Relaxed crystal structures

Mn2AlB (Cmcm), relaxed in r2SCAN:
{"group": "Cmcm", "cell": {"a": 2.998, "b": 19.979, "c": 2.994}, "sites": [["Mn", "4c", 0, 0.4413, 0.25], ["Mn", "4c", 0, 0.2852, 0.25], ["Al", "4c", 0, 0.1389, 0.25], ["B", "4c", 0, 0.0231, 0.25]]}

Mn2IrAu (P4/mmm), relaxed in r2SCAN:
{"group": "P4/mmm", "cell": {"a": 2.864, "c": 7.314}, "sites": [["Mn", "2h", 0.5, 0.5, 0.2307], ["Ir", "1a", 0, 0, 0], ["Au", "1b", 0, 0, 0.5]]}

VMn2Au (P4/mmm), relaxed in r2SCAN:
{"group": "P4/mmm", "cell": {"a": 3.2, "c": 5.958}, "sites": [["Mn", "2h", 0.5, 0.5, 0.236], ["V", "1a", 0, 0, 0], ["Au", "1b", 0, 0, 0.5]]}
